Relaxed structures from a DFT study of HBr adsorbed on amorphous Si2N2O with 1.7 NH2, 3.4 OH and 3.4 NH per nm²

They can include metastable forms and reference structures, such as a clean host or a free molecule. Learned potentials proposed many of the starting structures, and made any amorphous part.

A slab (BrH25N38O18Si35), relaxed in r2SCAN+rVV10 with the first 43 atoms held:
117
Lattice="10.922 0 0 0.0679 10.7905 0 0 0 29" pbc="T T F"
H 0.708 9.594 5
H 10.115 7.177 5.79
N 0.896 10.101 5.853
H 7.609 5.787 5.981
H 4.85 7.588 6.139
H 3.106 3.447 6.18
H 0.412 4.178 6.151
H 6.426 8.573 6.28
H 3.903 5.499 6.486
H 7.761 3.693 6.649
O 9.733 1.228 6.785
H 4.053 0.94 6.923
N 7.094 8.241 6.956
Si 10.594 10.637 6.956
N 2.712 3.195 7.079
Si 4.576 6.609 7.206
Si 7.427 6.565 7.23
Si 10.137 7.73 7.165
N 9.49 9.339 7.226
N 7.232 0.273 7.261
Si 1.631 9.395 7.302
H 3.095 9.39 7.338
N 7.762 3.068 7.436
Si 1.142 3.917 7.402
H 6.286 0.528 7.525
Si 8.35 1.5 7.583
N 0.922 7.84 7.628
Si 3.59 1.934 7.909
Si 7.85 9.495 7.861
N 6.018 6.035 8.082
N 8.939 6.819 8.06
N 0.775 10.541 8.269
N 3.588 7.161 8.469
O 0.424 2.97 8.571
N 1.164 5.246 8.554
Si 1.85 6.815 8.665
O 4.874 2.335 8.835
O 2.588 1.441 9.069
Si 8.107 3.356 9.133
N 8.503 1.684 9.304
N 9.365 4.446 9.44
Si 9.002 6.091 9.548
Si 0.161 4.258 9.594
Si 1.458 0.442 9.605
N 7.66 9.657 9.614
Si 6.169 5.47 9.736
N 6.687 3.83 9.953
Si 3.84 7.174 10.182
Si 7.766 0.536 10.257
Si 5.566 2.567 10.291
O 10.343 6.619 10.273
N 2.106 7.255 10.345
O 2.455 10.039 10.264
N 7.528 6.312 10.407
O 4.799 5.891 10.501
N 0.431 1.036 10.883
N 6.266 1.107 10.964
O 4.4 8.381 11.116
Si 1.822 8.783 11.055
N 0.152 9.11 11.108
O 4.584 3.366 11.289
N 0.426 4.019 11.313
Si 7.956 9.205 11.328
Si 10.432 7.632 11.545
N 8.801 10.725 11.54
Si 10.465 10.62 11.682
Si 0.831 2.42 11.857
N 8.842 7.919 11.981
Si 8.015 6.417 12.06
N 2.446 2.22 12.314
N 6.629 9.329 12.419
Si 5.929 0.179 12.454
Si 3.672 3.37 12.596
Si 4.025 8.969 12.645
Si 10.736 5.043 12.712
N 0.377 6.714 12.686
N 2.342 8.661 12.702
N 8.989 5.144 12.755
N 4.311 10.681 12.752
O 3.156 4.811 13.115
O 10.866 2.154 13.228
O 10.725 10.496 13.337
Si 3.247 1.128 13.409
N 6.933 6.481 13.36
O 6.607 1.015 13.687
Si 1.445 7.603 13.698
O 6.722 3.732 13.755
Si 6.469 8.122 13.767
N 4.36 2.419 13.871
N 4.784 8.188 13.934
Si 7.708 5.015 13.998
N 0.618 4.526 14.133
Si 0.326 0.948 14.245
H 0.078 9.337 14.178
Si 6.019 2.384 14.345
H 4.268 7.45 14.402
N 2.007 0.717 14.52
Si 2.234 4.969 14.487
H 0.179 3.845 14.733
O 0.535 8.601 14.72
N 2.317 6.65 14.799
O 7.231 8.678 15.074
H 2.217 0.109 15.303
H 3.324 3.347 15.485
H 7.975 8.246 15.532
H 10.805 8.209 15.538
N 8.198 4.958 15.592
H 9.577 0.863 15.737
O 10.524 1.024 15.68
O 2.82 4.135 15.743
H 2.216 6.918 15.771
N 6.343 2.276 16.015
H 8.778 5.656 16.046
H 7.998 4.149 16.158
H 6.322 1.358 16.437
H 5.968 2.963 16.652
Br 9.781 7.685 16.901

A slab (BrH25N38O18Si35), relaxed in r2SCAN+rVV10 with the first 43 atoms held:
117
Lattice="10.922 0 0 0.0679 10.7905 0 0 0 29" pbc="T T F"
H 0.708 9.594 5
H 10.115 7.177 5.79
N 0.896 10.101 5.853
H 7.609 5.787 5.981
H 4.85 7.588 6.139
H 3.106 3.447 6.18
H 0.412 4.178 6.151
H 6.426 8.573 6.28
H 3.903 5.499 6.486
H 7.761 3.693 6.649
O 9.733 1.228 6.785
H 4.053 0.94 6.923
N 7.094 8.241 6.956
Si 10.594 10.637 6.956
N 2.712 3.195 7.079
Si 4.576 6.609 7.206
Si 7.427 6.565 7.23
Si 10.137 7.73 7.165
N 9.49 9.339 7.226
N 7.232 0.273 7.261
Si 1.631 9.395 7.302
H 3.095 9.39 7.338
N 7.762 3.068 7.436
Si 1.142 3.917 7.402
H 6.286 0.528 7.525
Si 8.35 1.5 7.583
N 0.922 7.84 7.628
Si 3.59 1.934 7.909
Si 7.85 9.495 7.861
N 6.018 6.035 8.082
N 8.939 6.819 8.06
N 0.775 10.541 8.269
N 3.588 7.161 8.469
O 0.424 2.97 8.571
N 1.164 5.246 8.554
Si 1.85 6.815 8.665
O 4.874 2.335 8.835
O 2.588 1.441 9.069
Si 8.107 3.356 9.133
N 8.503 1.684 9.304
N 9.365 4.446 9.44
Si 9.002 6.091 9.548
Si 0.161 4.258 9.594
Si 1.459 0.439 9.607
N 7.652 9.656 9.613
Si 6.162 5.465 9.728
N 6.687 3.828 9.953
Si 3.834 7.176 10.19
Si 7.766 0.534 10.252
Si 5.572 2.561 10.286
O 10.337 6.602 10.295
N 2.103 7.255 10.348
O 2.45 10.034 10.27
N 7.522 6.308 10.385
O 4.794 5.888 10.496
N 0.431 1.04 10.884
N 6.265 1.103 10.959
O 4.388 8.371 11.149
Si 1.807 8.78 11.068
N 0.135 9.105 11.07
O 4.606 3.353 11.303
N 0.416 4.017 11.324
Si 7.953 9.214 11.331
N 8.799 10.73 11.534
Si 10.418 7.641 11.552
Si 10.465 10.611 11.677
Si 0.828 2.414 11.867
Si 7.989 6.415 12.03
N 8.82 7.914 11.971
N 2.447 2.232 12.331
N 6.634 9.348 12.435
Si 5.923 0.193 12.456
Si 3.679 3.373 12.595
Si 10.732 5.074 12.702
N 0.358 6.742 12.707
N 2.308 8.684 12.721
Si 3.987 8.983 12.667
N 8.974 5.156 12.757
N 4.307 10.697 12.758
O 3.164 4.827 13.075
O 10.901 2.143 13.265
N 6.854 6.457 13.281
O 10.729 10.463 13.302
Si 3.241 1.133 13.425
O 6.594 1.058 13.677
Si 6.449 8.106 13.726
Si 1.367 7.684 13.776
N 4.348 2.446 13.907
O 6.734 3.782 13.957
Si 7.712 5.084 14.002
N 4.777 8.232 13.964
Si 0.325 0.868 14.232
N 0.597 4.566 14.152
Si 6.01 2.388 14.413
Si 2.229 5.03 14.419
H 4.265 7.496 14.443
N 2.01 0.684 14.528
H 0.341 3.658 14.508
H 10.761 9.08 14.544
N 2.341 6.679 14.777
O 0.499 8.477 14.91
O 7.365 8.504 15.019
H 2.283 10.77 15.228
H 3.355 3.353 15.31
H 7.819 7.753 15.423
N 8.387 5.369 15.533
H 9.395 5.424 15.596
H 9.539 0.889 15.665
O 10.498 0.959 15.66
O 2.861 4.133 15.657
H 2.22 6.92 15.755
N 6.303 2.183 16.071
H 4.033 4.91 16.392
H 7.981 4.963 16.362
H 6.176 1.275 16.491
H 6.11 2.925 16.727
Br 5.19 5.663 16.965

A slab (BrH25N38O18Si35), relaxed in r2SCAN+rVV10 with the first 43 atoms held:
117
Lattice="10.922 0 0 0.0679 10.7905 0 0 0 29" pbc="T T F"
H 0.708 9.594 5
H 10.115 7.177 5.79
N 0.896 10.101 5.853
H 7.609 5.787 5.981
H 4.85 7.588 6.139
H 3.106 3.447 6.18
H 0.412 4.178 6.151
H 6.426 8.573 6.28
H 3.903 5.499 6.486
H 7.761 3.693 6.649
O 9.733 1.228 6.785
H 4.053 0.94 6.923
N 7.094 8.241 6.956
Si 10.594 10.637 6.956
N 2.712 3.195 7.079
Si 4.576 6.609 7.206
Si 7.427 6.565 7.23
Si 10.137 7.73 7.165
N 9.49 9.339 7.226
N 7.232 0.273 7.261
Si 1.631 9.395 7.302
H 3.095 9.39 7.338
N 7.762 3.068 7.436
Si 1.142 3.917 7.402
H 6.286 0.528 7.525
Si 8.35 1.5 7.583
N 0.922 7.84 7.628
Si 3.59 1.934 7.909
Si 7.85 9.495 7.861
N 6.018 6.035 8.082
N 8.939 6.819 8.06
N 0.775 10.541 8.269
N 3.588 7.161 8.469
O 0.424 2.97 8.571
N 1.164 5.246 8.554
Si 1.85 6.815 8.665
O 4.874 2.335 8.835
O 2.588 1.441 9.069
Si 8.107 3.356 9.133
N 8.503 1.684 9.304
N 9.365 4.446 9.44
Si 9.002 6.091 9.548
Si 0.161 4.258 9.594
Si 1.455 0.444 9.607
N 7.653 9.658 9.617
Si 6.161 5.468 9.729
N 6.686 3.829 9.955
Si 3.833 7.184 10.187
Si 7.764 0.539 10.258
Si 5.565 2.566 10.292
O 10.335 6.608 10.29
N 2.101 7.26 10.345
O 2.446 10.038 10.268
N 7.524 6.31 10.386
O 4.799 5.902 10.502
N 0.43 1.045 10.885
N 6.266 1.109 10.975
O 4.384 8.393 11.13
Si 1.797 8.785 11.061
N 0.126 9.112 11.067
O 4.594 3.367 11.298
N 0.425 4.019 11.321
Si 7.96 9.214 11.331
Si 10.425 7.642 11.55
N 8.796 10.733 11.542
Si 10.465 10.619 11.682
Si 0.836 2.417 11.87
Si 8.008 6.413 12.024
N 8.826 7.915 11.978
N 2.454 2.228 12.332
N 6.641 9.339 12.445
Si 5.926 0.192 12.471
Si 3.681 3.375 12.605
Si 3.966 8.992 12.647
Si 10.756 5.073 12.705
N 0.367 6.742 12.697
N 2.293 8.694 12.713
N 8.99 5.155 12.752
N 4.312 10.692 12.764
O 3.177 4.823 13.105
O 10.904 2.151 13.265
N 6.876 6.449 13.28
O 10.732 10.477 13.307
Si 3.248 1.136 13.432
O 6.608 1.033 13.706
Si 6.406 8.073 13.683
Si 1.367 7.68 13.776
N 4.37 2.431 13.887
O 6.749 3.764 13.921
N 4.747 8.185 13.911
Si 7.726 5.059 13.981
Si 0.335 0.883 14.238
N 0.61 4.578 14.154
Si 6.014 2.382 14.409
H 4.199 7.472 14.389
N 2.018 0.692 14.536
H 0.336 3.691 14.547
Si 2.25 5.021 14.467
H 10.789 9.117 14.498
N 2.348 6.69 14.777
O 0.472 8.471 14.889
O 7.217 8.458 15.085
H 2.239 0.03 15.273
H 3.332 3.383 15.467
H 7.681 7.711 15.49
N 8.312 5.329 15.557
H 9.29 5.577 15.64
H 9.547 0.921 15.675
O 10.507 0.976 15.666
O 2.822 4.168 15.723
H 2.242 6.941 15.755
N 6.309 2.246 16.078
H 6.181 9.172 16.179
H 8.054 4.688 16.294
H 6.107 1.353 16.512
H 6 2.99 16.687
Br 5.213 9.781 17.117

A slab (BrH25N38O18Si35), relaxed in r2SCAN+rVV10 with the first 43 atoms held:
117
Lattice="10.922 0 0 0.0679 10.7905 0 0 0 29" pbc="T T F"
H 0.708 9.594 5
H 10.115 7.177 5.79
N 0.896 10.101 5.853
H 7.609 5.787 5.981
H 4.85 7.588 6.139
H 3.106 3.447 6.18
H 0.412 4.178 6.151
H 6.426 8.573 6.28
H 3.903 5.499 6.486
H 7.761 3.693 6.649
O 9.733 1.228 6.785
H 4.053 0.94 6.923
N 7.094 8.241 6.956
Si 10.594 10.637 6.956
N 2.712 3.195 7.079
Si 4.576 6.609 7.206
Si 7.427 6.565 7.23
Si 10.137 7.73 7.165
N 9.49 9.339 7.226
N 7.232 0.273 7.261
Si 1.631 9.395 7.302
H 3.095 9.39 7.338
N 7.762 3.068 7.436
Si 1.142 3.917 7.402
H 6.286 0.528 7.525
Si 8.35 1.5 7.583
N 0.922 7.84 7.628
Si 3.59 1.934 7.909
Si 7.85 9.495 7.861
N 6.018 6.035 8.082
N 8.939 6.819 8.06
N 0.775 10.541 8.269
N 3.588 7.161 8.469
O 0.424 2.97 8.571
N 1.164 5.246 8.554
Si 1.85 6.815 8.665
O 4.874 2.335 8.835
O 2.588 1.441 9.069
Si 8.107 3.356 9.133
N 8.503 1.684 9.304
N 9.365 4.446 9.44
Si 9.002 6.091 9.548
Si 0.161 4.258 9.594
Si 1.456 0.445 9.61
N 7.65 9.661 9.612
Si 6.165 5.462 9.728
N 6.686 3.827 9.953
Si 3.829 7.161 10.186
Si 7.763 0.543 10.258
Si 5.563 2.567 10.29
O 10.329 6.616 10.293
N 2.103 7.258 10.346
O 2.45 10.026 10.262
N 7.521 6.31 10.39
O 4.794 5.882 10.495
N 0.435 1.046 10.885
N 6.26 1.109 10.965
Si 1.776 8.782 11.05
N 0.115 9.114 11.06
O 4.417 8.336 11.166
O 4.585 3.359 11.289
N 0.416 4.023 11.324
Si 7.96 9.221 11.318
N 8.794 10.736 11.539
Si 10.415 7.646 11.557
Si 10.466 10.627 11.688
Si 0.836 2.421 11.883
Si 8.004 6.42 12.032
N 8.817 7.926 11.98
N 2.453 2.219 12.347
N 6.627 9.347 12.419
Si 5.929 0.21 12.468
Si 3.686 3.36 12.607
Si 3.943 9.037 12.591
Si 10.74 5.077 12.722
N 0.366 6.749 12.697
N 2.296 8.694 12.698
N 8.972 5.18 12.78
N 4.312 10.696 12.771
O 3.197 4.819 13.095
O 10.882 2.149 13.257
N 6.859 6.501 13.288
O 10.742 10.473 13.305
Si 3.243 1.144 13.483
O 6.619 1.035 13.693
Si 6.499 8.133 13.703
O 6.762 3.745 13.792
Si 1.367 7.681 13.777
N 4.383 2.426 13.886
Si 7.67 5.075 14.003
N 4.729 8.215 13.971
N 0.635 4.576 14.14
Si 0.318 0.89 14.247
H 4.235 7.337 14.203
Si 6.037 2.398 14.39
Si 2.269 5.019 14.459
N 1.995 0.717 14.56
H 0.317 3.748 14.617
H 10.775 9.086 14.562
N 2.399 6.698 14.737
H 4.577 8.847 14.827
O 0.506 8.466 14.908
O 7.225 8.526 15.089
H 2.26 0.173 15.38
H 3.337 3.398 15.537
N 8.041 5.25 15.63
H 9.508 0.935 15.667
O 10.468 0.986 15.659
O 2.836 4.202 15.734
H 2.34 6.962 15.716
H 6.734 9.15 15.662
N 6.401 2.346 16.045
H 8.489 6.086 15.974
H 8.226 4.444 16.208
Br 4.664 10.192 16.407
H 6.055 1.53 16.541
H 6.228 3.18 16.589
